Relaxed surfaces of BiSeMgSrNa (P4/nmm)

Miller indices refer to the conventional cell with roughly a = 4.5 Å, c = 14.2 Å. A slab's termination, or an adsorbate's site, needn't be the most stable one. Unless it was free, the lattice is the bulk crystal's, which may come from another functional.

A (001) slab (2 Bi, 2 Mg, 2 Na, 2 Se and 2 Sr atoms), relaxed in r2SCAN+rVV10 with the first 2 atoms held:
10
Lattice="4.534 0 0 0 4.534 0 0 0 26.7308" pbc="T T F"
Bi 3.4 3.4 12.291
Na 1.133 1.133 13.157
Na 3.4 3.4 7.745
Bi 1.133 1.133 8.555
Mg 3.4 1.133 10.437
Mg 1.133 3.4 10.437
Sr 3.4 3.4 15.942
Se 1.133 1.133 15.952
Sr 1.133 1.133 18.965
Se 3.4 3.4 19.037

A (001) slab (2 Bi, 2 Mg, 2 Na, 2 Se and 2 Sr atoms), relaxed in r2SCAN+rVV10:
10
Lattice="4.534 0 0 0 4.534 0 0 0 26.468" pbc="T T F"
Se 3.4 3.4 7.674
Sr 1.133 1.133 7.847
Na 3.4 3.4 10.48
Bi 1.133 1.133 11.384
Mg 3.4 1.133 13.234
Mg 1.133 3.4 13.234
Bi 3.4 3.4 15.084
Na 1.133 1.133 15.988
Sr 3.4 3.4 18.621
Se 1.133 1.133 18.794

A (111) slab (8 Bi, 8 Mg, 8 Na, 8 Se and 8 Sr atoms), relaxed in r2SCAN+rVV10:
40
Lattice="6.412 0 0 3.206 14.4479 0 0 0 27.0778" pbc="T T F"
Bi 6.412 1.634 7.44
Na 3.206 2.475 7.563
Sr 6.412 4.956 8.732
Se 3.206 5.064 8.675
Mg 4.686 14.088 8.729
Mg 8.139 14.088 8.729
Se 6.412 7.95 9.336
Sr 3.206 7.959 9.404
Na 6.412 10.695 9.732
Bi 3.206 11.696 9.685
Bi 3.206 0.747 10.778
Na 6.412 1.682 10.919
Sr 3.206 4.292 11.646
Se 6.412 4.341 11.724
Mg 4.789 13.021 11.888
Mg 8.035 13.021 11.888
Se 3.206 7.316 12.387
Sr 6.412 7.348 12.36
Na 3.206 10.077 12.893
Bi 6.412 10.891 13.115
Bi 0 0 13.963
Na 3.206 0.814 14.185
Sr 6.412 3.543 14.718
Se 3.206 3.575 14.691
Mg 4.829 12.318 15.19
Mg 7.995 12.318 15.19
Sr 3.206 6.598 15.431
Se 6.412 6.55 15.354
Na 6.412 9.209 16.158
Bi 3.206 10.144 16.3
Na 6.412 0.196 17.346
Bi 6.412 13.643 17.393
Sr 3.206 2.931 17.674
Se 6.412 2.941 17.742
Sr 6.412 5.934 18.346
Mg 4.933 11.25 18.349
Mg 7.892 11.25 18.349
Se 3.206 5.827 18.403
Na 3.206 8.416 19.514
Bi 6.412 9.257 19.638

A (110) slab (8 Bi, 8 Mg, 8 Na, 8 Se and 8 Sr atoms), relaxed in r2SCAN+rVV10:
40
Lattice="6.412 0 0 0 14.0877 0 0 0 28.224" pbc="T T F"
Mg 1.603 0 7.754
Bi 3.154 1.903 9.015
Bi 0.052 12.185 9.015
Na 6.386 2.826 9.266
Na 3.232 11.261 9.266
Sr 3.184 5.508 9.533
Se 6.391 5.582 9.457
Se 3.227 8.506 9.457
Sr 0.022 8.58 9.533
Mg 4.809 0 10.584
Mg 1.603 0 10.812
Bi 6.351 1.818 12.431
Bi 3.267 12.27 12.431
Na 3.15 2.679 12.458
Sr 6.401 5.467 12.54
Sr 3.217 8.621 12.54
Na 0.056 11.409 12.458
Se 3.196 5.501 12.575
Se 0.01 8.586 12.575
Mg 1.603 0 14.117
Mg 4.809 0 14.107
Se 6.402 5.501 15.649
Se 3.216 8.586 15.649
Sr 3.195 5.467 15.684
Sr 0.011 8.621 15.684
Bi 3.145 1.818 15.793
Na 6.356 2.679 15.766
Na 3.262 11.409 15.766
Bi 0.061 12.27 15.793
Mg 4.809 0 17.412
Mg 1.603 0 17.64
Sr 6.39 5.508 18.691
Sr 3.228 8.58 18.691
Se 3.185 5.582 18.767
Se 0.021 8.506 18.767
Na 3.18 2.826 18.958
Na 0.026 11.261 18.958
Bi 6.36 1.903 19.209
Bi 3.258 12.185 19.209
Mg 4.809 0 20.47

A (101) slab (6 Bi, 6 Mg, 6 Na, 6 Se and 6 Sr atoms), relaxed in r2SCAN+rVV10:
30
Lattice="4.534 0 0 0 14.7993 0 0 0 28.8339" pbc="T T F"
Na 3.4 1.778 7.931
Se 3.4 4.375 8.868
Mg 3.4 13.111 8.979
Bi 1.133 14.785 9.322
Sr 3.4 7.059 9.969
Bi 3.4 10.581 10.425
Sr 1.133 3.527 10.709
Mg 1.133 12.315 11.019
Na 3.4 0.187 11.906
Se 1.133 6.479 11.855
Na 1.133 9.198 12.582
Se 3.4 2.849 12.885
Mg 3.4 11.648 13.246
Bi 1.133 13.402 13.823
Sr 3.4 5.754 13.975
Sr 1.133 2.1 14.859
Bi 3.4 9.252 15.011
Mg 1.133 11.005 15.588
Se 1.133 5.005 15.949
Na 3.4 13.456 16.252
Na 1.133 7.667 16.928
Se 3.4 1.375 16.979
Mg 3.4 10.338 17.815
Sr 3.4 4.327 18.125
Bi 1.133 12.073 18.409
Sr 1.133 0.795 18.865
Bi 3.4 7.868 19.512
Mg 1.133 9.542 19.855
Se 1.133 3.479 19.966
Na 1.133 6.076 20.903
